Relaxed structures from a DFT study of the bcc Mo(110) / about 7 Å of melt-quenched MoO2 / fcc Rh(111) junction

They can include metastable forms and reference structures, such as a clean host or a free molecule. Learned potentials proposed many of the starting structures, and made any amorphous part.

The stack (Mo88O36Rh75), relaxed in r2SCAN under constraints:
199
Lattice="8.1243 0 0 1.4299 11.8215 0 0 0 40" pbc="T T F"
Mo 1.502 0.422 6.5
Mo 4.506 1.267 6.5
Mo 7.509 2.111 6.5
Mo 2.389 2.955 6.5
Mo 5.392 3.8 6.5
Mo 8.396 4.644 6.5
Mo 3.275 5.489 6.5
Mo 6.279 6.333 6.5
Mo 1.158 7.177 6.5
Mo 4.162 8.022 6.5
Mo 7.166 8.866 6.5
Mo 2.045 9.711 6.5
Mo 5.049 10.555 6.5
Mo 8.052 11.399 6.5
Mo 0 0 8.751
Mo 3.004 0.844 8.751
Mo 6.007 1.689 8.751
Mo 0.887 2.533 8.751
Mo 3.89 3.378 8.751
Mo 6.894 4.222 8.751
Mo 1.773 5.066 8.751
Mo 4.777 5.911 8.751
Mo 7.781 6.755 8.751
Mo 2.66 7.6 8.751
Mo 5.664 8.444 8.751
Mo 8.667 9.288 8.751
Mo 3.547 10.133 8.751
Mo 6.551 10.977 8.751
Mo 1.515 0.432 10.986
Mo 4.509 1.275 11.01
Mo 7.508 2.132 10.986
Mo 2.393 2.96 11.013
Mo 5.388 3.814 11.003
Mo 8.399 4.639 11.013
Mo 3.272 5.492 11.012
Mo 6.276 6.323 11.012
Mo 1.147 7.167 11.008
Mo 4.15 8.013 10.995
Mo 7.16 8.862 10.994
Mo 2.061 9.698 10.993
Mo 5.059 10.558 10.986
Mo 8.069 11.395 10.981
Mo 8.119 0.044 13.188
Mo 5.985 1.71 13.234
Mo 5.683 8.41 13.239
Mo 8.68 9.268 13.236
Mo 3.525 10.165 13.24
Mo 6.516 10.995 13.226
Mo 2.992 0.854 13.289
Mo 0.893 2.545 13.27
Mo 3.897 3.364 13.272
Mo 6.889 4.229 13.305
Mo 1.778 5.058 13.304
Mo 4.803 5.883 13.284
Mo 7.807 6.714 13.271
Mo 2.684 7.562 13.299
Mo 7.178 8.855 15.348
Mo 2.036 9.75 15.328
Mo 8.105 11.445 15.348
Mo 7.542 2.144 15.403
Mo 4.117 8.073 15.438
Mo 3.272 5.391 15.509
Mo 5.106 10.502 15.461
Mo 1.598 0.38 15.607
Mo 4.515 1.309 15.574
Mo 2.442 2.923 15.568
Mo 5.36 3.792 15.595
Mo 8.427 4.614 15.629
Mo 6.291 6.354 15.599
Mo 1.083 7.197 15.622
O 4.558 6.554 16.642
O 6.854 10.378 16.625
O 0.761 2.922 16.73
O 6.33 1.069 16.784
O 2.432 8.362 16.772
O 1.527 11.207 16.75
O 3.248 0.07 16.863
O 1.721 5.652 16.941
O 4.065 2.66 17.031
O 6.627 4.807 16.989
O 7.431 7.623 16.976
Mo 8.309 11.678 18.324
O 3.246 10.32 18.474
Mo 2.587 8.661 18.759
O 8.611 9.87 18.802
O 2.275 1.379 18.896
Mo 2.017 5.484 18.927
O 3.433 6.842 18.907
O 2.974 3.987 19.049
O 8.456 4.629 19.018
O 0.987 7.362 18.978
Mo 7.317 8.333 19.001
O 5.158 0.425 19.056
Mo 3.949 2.194 19.088
O 5.676 3.315 19.143
Mo 6.676 4.767 19.068
O 5.737 9.598 19.081
Mo 4.747 11.552 19.071
O 7.885 0.769 19.273
O 6.247 6.591 19.27
Mo 4.856 7.929 19.859
O 3.056 8.777 20.652
O 4.233 11.395 20.848
O 7.8 8.613 20.941
O 4.143 2.209 21.18
O 6.929 4.729 21.209
O 4.388 6.492 21.282
O 1.476 2.03 21.38
O 6.945 1.989 21.513
O 1.634 4.549 21.484
O 1.485 6.933 21.468
O 5.381 8.895 21.582
O 7.043 11.38 21.602
O 1.879 10.623 21.846
Mo 5.477 1.298 22.3
Mo 8.246 3.235 22.283
Mo 1.339 8.721 22.288
Mo 3.746 9.794 22.286
Mo 1.372 0.399 22.43
Mo 2.846 3.175 22.403
Mo 8.197 5.902 22.418
Mo 6.974 9.711 22.374
Mo 5.625 5.604 22.548
Mo 2.9 5.874 22.47
Rh 1.407 2.125 24.419
Rh 4.139 2.109 24.429
Rh 6.822 2.147 24.418
Rh 6.845 6.891 24.402
Rh 4.18 11.626 24.385
Rh 5.435 4.393 24.474
Rh 8.193 4.481 24.51
Rh 1.463 6.908 24.469
Rh 4.155 6.877 24.504
Rh 2.811 9.226 24.514
Rh 5.49 9.296 24.461
Rh 8.192 9.251 24.504
Rh 6.896 11.609 24.512
Rh 1.442 11.661 24.5
Rh 2.764 4.445 24.601
Rh 2.765 1.331 26.691
Rh 5.465 1.344 26.743
Rh 8.165 1.328 26.692
Rh 6.832 3.708 26.708
Rh 2.786 6.089 26.741
Rh 5.491 6.055 26.701
Rh 8.2 6.098 26.701
Rh 1.434 8.429 26.748
Rh 4.145 8.427 26.725
Rh 6.853 8.419 26.71
Rh 2.814 10.788 26.698
Rh 5.525 10.793 26.703
Rh 8.225 10.782 26.728
Rh 1.406 3.709 26.757
Rh 4.114 3.691 26.758
Rh 4.104 0.538 28.893
Rh 6.815 0.546 28.91
Rh 1.397 0.551 28.891
Rh 2.762 2.898 28.907
Rh 5.474 2.9 28.907
Rh 8.177 2.894 28.891
Rh 1.425 5.279 28.903
Rh 4.141 5.273 28.908
Rh 6.844 5.272 28.891
Rh 2.8 7.643 28.922
Rh 5.503 7.638 28.896
Rh 8.202 7.645 28.912
Rh 1.465 10.017 28.903
Rh 4.162 10.015 28.896
Rh 6.872 10.004 28.919
Rh 1.412 2.118 31.051
Rh 4.12 2.118 31.051
Rh 6.828 2.118 31.051
Rh 2.781 4.482 31.051
Rh 5.489 4.482 31.051
Rh 8.197 4.482 31.051
Rh 1.442 6.847 31.051
Rh 4.15 6.847 31.051
Rh 6.858 6.847 31.051
Rh 2.811 9.211 31.051
Rh 5.519 9.211 31.051
Rh 8.227 9.211 31.051
Rh 1.472 11.575 31.051
Rh 4.18 11.575 31.051
Rh 6.889 11.575 31.051
Rh 2.764 1.326 33.232
Rh 5.472 1.326 33.232
Rh 8.18 1.326 33.232
Rh 1.425 3.69 33.232
Rh 4.133 3.69 33.232
Rh 6.841 3.69 33.232
Rh 2.794 6.054 33.232
Rh 5.502 6.054 33.232
Rh 8.21 6.054 33.232
Rh 1.455 8.419 33.232
Rh 4.163 8.419 33.232
Rh 6.872 8.419 33.232
Rh 2.825 10.783 33.232
Rh 5.533 10.783 33.232
Rh 8.241 10.783 33.232

The stack (Mo88O36Rh75), relaxed in r2SCAN under constraints:
199
Lattice="8.1243 0 0 1.4299 11.8215 0 0 0 40" pbc="T T F"
Mo 1.502 0.422 6.5
Mo 4.506 1.267 6.5
Mo 7.509 2.111 6.5
Mo 2.389 2.955 6.5
Mo 5.392 3.8 6.5
Mo 8.396 4.644 6.5
Mo 3.275 5.489 6.5
Mo 6.279 6.333 6.5
Mo 1.158 7.177 6.5
Mo 4.162 8.022 6.5
Mo 7.166 8.866 6.5
Mo 2.045 9.711 6.5
Mo 5.049 10.555 6.5
Mo 8.052 11.399 6.5
Mo 0 0 8.751
Mo 3.004 0.844 8.751
Mo 6.007 1.689 8.751
Mo 0.887 2.533 8.751
Mo 3.89 3.378 8.751
Mo 6.894 4.222 8.751
Mo 1.773 5.066 8.751
Mo 4.777 5.911 8.751
Mo 7.781 6.755 8.751
Mo 2.66 7.6 8.751
Mo 5.664 8.444 8.751
Mo 8.667 9.288 8.751
Mo 3.547 10.133 8.751
Mo 6.551 10.977 8.751
Mo 1.504 0.417 11.017
Mo 4.503 1.259 10.995
Mo 7.505 2.109 10.997
Mo 2.385 2.948 11.004
Mo 5.385 3.804 10.996
Mo 8.386 4.645 10.996
Mo 3.268 5.491 10.98
Mo 6.285 6.333 10.987
Mo 1.17 7.173 10.99
Mo 4.167 8.026 11.005
Mo 7.169 8.867 11
Mo 2.047 9.718 11.005
Mo 5.043 10.571 11.002
Mo 8.055 11.396 10.992
Mo 5.998 1.664 13.238
Mo 3.884 3.332 13.212
Mo 4.771 5.908 13.246
Mo 2.654 7.625 13.222
Mo 5.671 8.458 13.219
Mo 8.719 9.255 13.231
Mo 3.007 0.812 13.324
Mo 0.869 2.514 13.278
Mo 6.891 4.186 13.252
Mo 1.751 5.045 13.252
Mo 7.795 6.726 13.265
Mo 3.582 10.106 13.342
Mo 6.549 10.955 13.258
Mo 1.465 11.795 13.27
Mo 3.269 5.46 15.269
Mo 6.245 6.32 15.335
Mo 5.418 3.736 15.441
Mo 7.259 8.71 15.422
Mo 8.091 11.266 15.377
Mo 4.58 1.176 15.527
Mo 2.243 2.887 15.509
Mo 7.48 2.004 15.556
Mo 8.353 4.601 15.604
Mo 1.282 7.046 15.612
Mo 4.19 7.911 15.572
Mo 2.199 9.626 15.626
Mo 1.612 0.289 15.653
Mo 5.127 10.38 15.694
O 6.559 4.874 16.63
O 3.663 4.04 16.675
O 8.492 9.778 16.734
O 7.881 0.457 16.823
O 2.948 1.478 16.837
O 6.569 11.543 16.832
O 0.617 2.964 16.915
O 5.741 8.609 16.881
O 5.822 2.366 16.957
O 2.535 8.128 17.009
O 3.539 10.707 17.098
O 0.795 5.839 17.155
Mo 3.652 2.828 18.215
Mo 8.188 11.232 18.216
O 6.555 6.559 18.84
O 7.653 4.219 19.032
O 4.696 4.444 19.033
Mo 8.463 5.982 19.031
O 8.485 7.911 18.987
Mo 6.15 8.32 19.041
O 6.845 10.089 18.977
O 1.519 10.289 19.043
Mo 6.183 2.909 19.091
O 2.101 3.497 19.143
Mo 2.297 8.452 19.067
O 1.511 0.783 19.168
Mo 0.459 2.366 19.158
O 2.404 6.373 19.172
O 4.313 8.783 19.166
O 4.543 1.59 19.257
Mo 3.415 10.698 19.297
O 6.973 1.024 19.432
Mo 3.225 4.863 20.112
Mo 6.905 11.645 20.293
O 5.041 11.191 20.424
O 6.371 8.342 20.909
O 6.025 3.341 21.034
O 0.689 5.533 20.962
O 2.195 8.306 21.044
O 8.384 2.541 21.318
O 2.869 10.812 21.312
O 3.317 3.34 21.429
O 8.051 10.651 21.445
O 6.182 5.822 21.68
O 3.348 5.911 21.674
O 4.849 0.93 21.929
Mo 2.922 0.053 22.245
Mo 7.469 4.349 22.199
Mo 1.374 9.726 22.19
Mo 1.96 2.322 22.343
Mo 4.736 4.493 22.297
Mo 1.445 6.985 22.334
Mo 6.949 7.452 22.423
Mo 6.495 1.883 22.51
Rh 0.727 3.52 24.33
Rh 2.115 10.608 24.325
Rh 4.749 1.136 24.419
Rh 7.536 1.087 24.397
Rh 6.116 3.542 24.412
Rh 3.393 3.552 24.398
Rh 2.118 5.9 24.442
Rh 7.562 5.854 24.425
Rh 3.452 8.232 24.445
Rh 6.106 8.294 24.43
Rh 8.841 8.288 24.399
Rh 4.801 10.623 24.375
Rh 2.064 1.174 24.513
Rh 4.78 5.897 24.472
Rh 7.526 10.589 24.458
Rh 3.408 1.945 26.635
Rh 6.115 1.931 26.628
Rh 2.042 4.295 26.627
Rh 4.771 4.307 26.639
Rh 7.455 4.282 26.64
Rh 3.421 6.677 26.644
Rh 6.151 6.662 26.647
Rh 8.85 6.652 26.642
Rh 2.09 9.035 26.614
Rh 7.485 9.03 26.634
Rh 6.163 11.391 26.611
Rh 8.871 11.371 26.623
Rh 0.683 1.942 26.666
Rh 4.765 9.03 26.659
Rh 3.462 11.374 26.652
Rh 0.673 0.35 28.809
Rh 3.395 0.366 28.824
Rh 6.091 0.355 28.812
Rh 2.056 2.72 28.825
Rh 4.756 2.738 28.805
Rh 7.456 2.719 28.82
Rh 0.71 5.087 28.821
Rh 3.406 5.102 28.82
Rh 6.124 5.095 28.823
Rh 2.076 7.459 28.817
Rh 4.785 7.451 28.829
Rh 7.496 7.465 28.803
Rh 3.432 9.818 28.843
Rh 6.142 9.822 28.814
Rh 8.861 9.811 28.815
Rh 2.029 1.157 30.971
Rh 4.738 1.157 30.971
Rh 7.446 1.157 30.971
Rh 0.691 3.521 30.971
Rh 3.399 3.521 30.971
Rh 6.107 3.521 30.971
Rh 2.06 5.885 30.971
Rh 4.768 5.885 30.971
Rh 7.476 5.885 30.971
Rh 3.429 8.25 30.971
Rh 6.137 8.25 30.971
Rh 8.845 8.25 30.971
Rh 2.09 10.614 30.971
Rh 4.798 10.614 30.971
Rh 7.506 10.614 30.971
Rh 0.677 1.949 33.152
Rh 3.385 1.949 33.152
Rh 6.093 1.949 33.152
Rh 2.046 4.313 33.152
Rh 4.754 4.313 33.152
Rh 7.463 4.313 33.152
Rh 3.416 6.678 33.152
Rh 6.124 6.678 33.152
Rh 8.832 6.678 33.152
Rh 2.077 9.042 33.152
Rh 4.785 9.042 33.152
Rh 7.493 9.042 33.152
Rh 3.446 11.406 33.152
Rh 6.154 11.406 33.152
Rh 8.862 11.406 33.152

The stack (Mo88O36Rh75), relaxed in r2SCAN under constraints:
199
Lattice="8.1243 0 0 1.4299 11.8215 0 0 0 40" pbc="T T F"
Mo 1.502 0.422 6.5
Mo 4.506 1.267 6.5
Mo 7.509 2.111 6.5
Mo 2.389 2.955 6.5
Mo 5.392 3.8 6.5
Mo 8.396 4.644 6.5
Mo 3.275 5.489 6.5
Mo 6.279 6.333 6.5
Mo 1.158 7.177 6.5
Mo 4.162 8.022 6.5
Mo 7.166 8.866 6.5
Mo 2.045 9.711 6.5
Mo 5.049 10.555 6.5
Mo 8.052 11.399 6.5
Mo 0 0 8.751
Mo 3.004 0.844 8.751
Mo 6.007 1.689 8.751
Mo 0.887 2.533 8.751
Mo 3.89 3.378 8.751
Mo 6.894 4.222 8.751
Mo 1.773 5.066 8.751
Mo 4.777 5.911 8.751
Mo 7.781 6.755 8.751
Mo 2.66 7.6 8.751
Mo 5.664 8.444 8.751
Mo 8.667 9.288 8.751
Mo 3.547 10.133 8.751
Mo 6.551 10.977 8.751
Mo 1.501 0.419 10.99
Mo 4.503 1.272 10.996
Mo 7.51 2.106 10.987
Mo 2.378 2.969 11.011
Mo 5.392 3.803 10.988
Mo 8.393 4.65 11.006
Mo 3.282 5.488 11
Mo 6.279 6.338 10.994
Mo 1.162 7.17 11.009
Mo 4.157 8.027 10.992
Mo 7.163 8.857 11.007
Mo 2.034 9.712 10.996
Mo 5.04 10.548 10.994
Mo 8.046 11.393 10.989
Mo 2.995 0.824 13.231
Mo 6.028 1.669 13.208
Mo 6.928 4.191 13.213
Mo 4.782 5.874 13.227
Mo 1.43 11.796 13.246
Mo 0.918 2.526 13.268
Mo 3.917 3.372 13.279
Mo 1.782 5.051 13.333
Mo 7.762 6.729 13.289
Mo 2.641 7.573 13.257
Mo 5.66 8.414 13.26
Mo 8.647 9.253 13.272
Mo 3.531 10.099 13.268
Mo 6.544 10.925 13.251
Mo 4.506 1.144 15.364
Mo 6.381 6.151 15.432
Mo 1.506 0.356 15.523
Mo 7.509 2.088 15.482
Mo 5.416 3.747 15.475
Mo 8.5 4.572 15.539
Mo 4.203 7.794 15.482
Mo 2.073 9.589 15.548
Mo 4.931 10.38 15.518
Mo 8.094 11.244 15.459
Mo 2.443 2.837 15.572
Mo 3.343 5.407 15.569
Mo 1.197 7.103 15.574
Mo 7.124 8.716 15.608
O 7.898 0.507 16.594
O 5.798 2.146 16.692
O 6.338 11.458 16.665
O 3.002 1.339 16.818
O 2.642 8.114 16.829
O 5.353 8.877 16.839
O 0.709 3.072 16.941
O 3.979 4.009 16.924
O 1.737 5.678 16.866
O 7.511 7.153 16.927
O 8.478 9.816 16.89
O 3.191 10.715 16.893
Mo 4.518 0.655 18.331
Mo 4.187 7.733 18.317
O 5.633 5.659 18.567
O 8.392 5.013 18.789
O 0.393 1.096 18.853
Mo 8.301 2.916 18.854
Mo 4.607 4.15 18.913
Mo 7.375 6.686 18.939
Mo 8.562 10.004 18.983
Mo 2.429 11.066 18.962
O 7.418 11.615 18.959
O 4.374 2.276 19.144
O 2.903 4.632 19.15
Mo 1.805 6.239 19.114
O 8.904 8.043 19.124
O 3.493 9.348 19.135
O 4.68 11.66 19.112
O 6.633 3.207 19.23
O 5.925 8.039 19.427
O 3.556 6.924 19.971
O 1.309 3.007 20.263
Mo 4.48 8.588 20.737
O 7.094 6.142 20.83
O 2.802 11.463 20.932
O 7.937 9.84 20.978
O 4.676 4.289 21.183
O 1.55 6.037 21.182
O 5.294 10.308 21.312
O 6.57 0.987 21.421
O 3.283 1.894 21.538
O 2.861 8.805 21.77
Mo 2.909 4.985 22.103
Mo 6.873 11.225 22.143
Mo 2.995 0.054 22.158
Mo 5.137 2.122 22.216
Mo 1.593 2.856 22.179
O 7.755 3.381 22.163
Mo 8.155 5.247 22.248
Mo 5.574 5.798 22.199
O 5.366 7.711 22.207
Mo 8.131 0.102 22.251
Mo 1.153 9.308 22.263
Rh 1.396 1.086 24.205
Rh 5.462 3.424 24.228
Rh 8.274 8.152 24.214
Rh 6.757 1.047 24.318
Rh 4.134 1.062 24.33
Rh 8.17 3.417 24.279
Rh 2.819 3.482 24.326
Rh 1.465 5.825 24.313
Rh 4.116 5.813 24.317
Rh 6.849 5.822 24.348
Rh 5.489 8.168 24.308
Rh 6.892 10.434 24.315
Rh 4.179 10.566 24.313
Rh 2.83 8.18 24.361
Rh 1.495 10.511 24.387
Rh 5.446 0.25 26.535
Rh 2.718 0.27 26.524
Rh 1.381 2.637 26.503
Rh 4.09 2.644 26.532
Rh 6.809 2.64 26.53
Rh 5.479 4.998 26.532
Rh 8.197 4.983 26.538
Rh 1.443 7.367 26.509
Rh 4.158 7.352 26.525
Rh 6.855 7.365 26.517
Rh 2.811 9.733 26.544
Rh 5.51 9.708 26.509
Rh 8.151 0.297 26.552
Rh 2.758 4.993 26.566
Rh 8.221 9.718 26.558
Rh 2.754 1.832 28.696
Rh 5.462 1.838 28.712
Rh 8.169 1.856 28.716
Rh 1.419 4.204 28.728
Rh 4.128 4.202 28.722
Rh 6.829 4.216 28.708
Rh 2.788 6.578 28.71
Rh 5.489 6.586 28.724
Rh 8.208 6.58 28.696
Rh 1.451 8.933 28.73
Rh 4.155 8.94 28.731
Rh 6.859 8.933 28.716
Rh 2.809 11.291 28.718
Rh 5.523 11.3 28.708
Rh 8.228 11.291 28.714
Rh 1.402 1.048 30.865
Rh 4.111 1.048 30.865
Rh 6.819 1.048 30.865
Rh 2.772 3.413 30.865
Rh 5.48 3.413 30.865
Rh 8.188 3.413 30.865
Rh 1.433 5.777 30.865
Rh 4.141 5.777 30.865
Rh 6.849 5.777 30.865
Rh 2.802 8.141 30.865
Rh 5.51 8.141 30.865
Rh 8.218 8.141 30.865
Rh 1.463 10.506 30.865
Rh 4.171 10.506 30.865
Rh 6.879 10.506 30.865
Rh 0.047 0.256 33.046
Rh 2.755 0.256 33.046
Rh 5.463 0.256 33.046
Rh 1.416 2.62 33.046
Rh 4.124 2.62 33.046
Rh 6.832 2.62 33.046
Rh 2.785 4.985 33.046
Rh 5.493 4.985 33.046
Rh 8.201 4.985 33.046
Rh 1.446 7.349 33.046
Rh 4.154 7.349 33.046
Rh 6.862 7.349 33.046
Rh 2.815 9.713 33.046
Rh 5.524 9.713 33.046
Rh 8.232 9.713 33.046

The stack (Mo88O36Rh75, net moment 7.5 μB), relaxed in r2SCAN under constraints:
199
Lattice="8.1243 0 0 1.4299 11.8215 0 0 0 40" pbc="T T F"
Mo 1.502 0.422 6.5
Mo 4.506 1.267 6.5
Mo 7.509 2.111 6.5
Mo 2.389 2.955 6.5
Mo 5.392 3.8 6.5
Mo 8.396 4.644 6.5
Mo 3.275 5.489 6.5
Mo 6.279 6.333 6.5
Mo 1.158 7.177 6.5
Mo 4.162 8.022 6.5
Mo 7.166 8.866 6.5
Mo 2.045 9.711 6.5
Mo 5.049 10.555 6.5
Mo 8.052 11.399 6.5
Mo 0 0 8.751
Mo 3.004 0.844 8.751
Mo 6.007 1.689 8.751
Mo 0.887 2.533 8.751
Mo 3.89 3.378 8.751
Mo 6.894 4.222 8.751
Mo 1.773 5.066 8.751
Mo 4.777 5.911 8.751
Mo 7.781 6.755 8.751
Mo 2.66 7.6 8.751
Mo 5.664 8.444 8.751
Mo 8.667 9.288 8.751
Mo 3.547 10.133 8.751
Mo 6.551 10.977 8.751
Mo 1.515 0.432 10.986
Mo 4.509 1.277 11.011
Mo 7.508 2.131 10.987
Mo 2.392 2.961 11.013
Mo 5.388 3.814 11.002
Mo 8.398 4.639 11.014
Mo 3.271 5.492 11.017
Mo 6.275 6.323 11.009
Mo 1.146 7.166 11.007
Mo 4.148 8.013 10.995
Mo 7.159 8.862 10.995
Mo 2.06 9.698 10.995
Mo 5.058 10.558 10.983
Mo 8.069 11.396 10.98
Mo 8.117 0.046 13.191
Mo 5.986 1.711 13.231
Mo 5.684 8.405 13.233
Mo 8.68 9.271 13.233
Mo 3.524 10.163 13.238
Mo 6.515 10.997 13.222
Mo 2.988 0.857 13.287
Mo 0.894 2.549 13.272
Mo 3.896 3.367 13.281
Mo 6.888 4.231 13.298
Mo 1.779 5.058 13.308
Mo 4.802 5.883 13.287
Mo 7.808 6.713 13.273
Mo 2.686 7.562 13.305
Mo 7.177 8.851 15.343
Mo 2.033 9.751 15.333
Mo 7.541 2.146 15.413
Mo 4.106 8.076 15.439
Mo 5.115 10.495 15.446
Mo 8.1 11.447 15.35
Mo 3.265 5.402 15.524
Mo 1.599 0.38 15.598
Mo 4.52 1.313 15.562
Mo 2.437 2.933 15.581
Mo 5.397 3.792 15.596
Mo 8.4 4.616 15.642
Mo 6.266 6.355 15.609
Mo 1.078 7.196 15.621
O 6.855 10.369 16.62
O 0.76 2.922 16.735
O 4.544 6.559 16.657
O 1.531 11.213 16.743
O 3.265 0.082 16.794
O 6.319 1.071 16.784
O 2.44 8.37 16.77
O 1.694 5.661 16.932
O 7.44 7.594 16.931
O 4.05 2.676 17.003
O 6.64 4.82 17.003
Mo 8.322 11.655 18.327
O 3.241 10.347 18.48
O 8.661 9.793 18.73
O 2.293 1.286 18.829
Mo 2.463 8.671 18.807
Mo 2.015 5.451 18.935
O 3.41 6.872 18.935
O 5.066 0.364 19.001
O 0.974 7.314 19.004
Mo 7.325 8.284 19.046
Mo 3.991 2.209 19.086
O 3.032 3.971 19.103
O 8.452 4.597 19.057
Mo 6.656 4.755 19.096
O 5.645 9.532 19.066
O 5.692 3.269 19.153
Mo 4.67 11.482 19.151
O 6.166 6.58 19.28
O 7.805 0.703 19.402
Mo 4.795 7.926 19.898
O 3.039 8.814 20.67
O 4.261 11.345 20.891
O 7.759 8.694 21.01
O 4.079 2.206 21.24
O 6.878 4.761 21.262
O 4.317 6.512 21.345
O 1.416 2.016 21.443
O 1.592 4.572 21.526
O 1.422 6.986 21.543
O 6.891 2.034 21.575
O 5.326 8.899 21.633
O 7.003 11.424 21.639
O 1.843 10.633 21.871
Mo 8.203 3.269 22.339
Mo 3.688 9.796 22.346
Mo 5.423 1.336 22.353
Mo 1.27 8.764 22.361
Mo 6.9 9.761 22.419
Mo 1.263 0.418 22.524
Mo 2.787 3.187 22.451
Mo 2.83 5.904 22.539
Mo 8.143 5.925 22.457
Mo 5.571 5.646 22.594
Rh 6.782 6.927 24.449
Rh 4.116 11.669 24.44
Rh 1.339 2.17 24.485
Rh 4.078 2.151 24.486
Rh 6.752 2.192 24.481
Rh 5.366 4.44 24.527
Rh 1.398 6.943 24.532
Rh 5.425 9.335 24.519
Rh 8.123 4.522 24.559
Rh 4.093 6.92 24.558
Rh 2.745 9.269 24.58
Rh 8.12 9.289 24.556
Rh 6.825 11.649 24.567
Rh 9.488 11.707 24.565
Rh 2.696 4.477 24.654
Rh 2.7 1.368 26.749
Rh 5.4 1.383 26.802
Rh 8.1 1.371 26.758
Rh 4.049 3.731 26.814
Rh 6.765 3.749 26.765
Rh 1.34 3.751 26.815
Rh 2.722 6.127 26.799
Rh 5.425 6.096 26.757
Rh 8.134 6.137 26.756
Rh 1.368 8.468 26.807
Rh 4.078 8.466 26.786
Rh 6.788 8.457 26.766
Rh 2.747 10.826 26.76
Rh 5.459 10.831 26.762
Rh 8.16 10.821 26.782
Rh 1.332 0.591 28.948
Rh 4.039 0.576 28.949
Rh 8.111 2.935 28.947
Rh 6.778 5.312 28.945
Rh 6.749 0.585 28.966
Rh 2.696 2.936 28.961
Rh 5.408 2.939 28.962
Rh 1.36 5.318 28.958
Rh 4.075 5.312 28.962
Rh 2.734 7.681 28.979
Rh 5.437 7.677 28.951
Rh 8.136 7.684 28.968
Rh 6.804 10.041 28.977
Rh 1.398 10.056 28.959
Rh 4.096 10.054 28.954
Rh 1.346 2.158 31.112
Rh 4.054 2.158 31.112
Rh 6.762 2.158 31.112
Rh 2.715 4.522 31.112
Rh 5.423 4.522 31.112
Rh 8.131 4.522 31.112
Rh 1.376 6.886 31.112
Rh 4.084 6.886 31.112
Rh 6.792 6.886 31.112
Rh 2.745 9.251 31.112
Rh 5.453 9.251 31.112
Rh 8.162 9.251 31.112
Rh 1.406 11.615 31.112
Rh 4.115 11.615 31.112
Rh 6.823 11.615 31.112
Rh 2.698 1.366 33.292
Rh 5.406 1.366 33.292
Rh 8.114 1.366 33.292
Rh 1.359 3.73 33.292
Rh 4.067 3.73 33.292
Rh 6.775 3.73 33.292
Rh 2.728 6.094 33.292
Rh 5.437 6.094 33.292
Rh 8.145 6.094 33.292
Rh 1.39 8.458 33.292
Rh 4.098 8.458 33.292
Rh 6.806 8.458 33.292
Rh 2.759 10.823 33.292
Rh 5.467 10.823 33.292
Rh 8.175 10.823 33.292
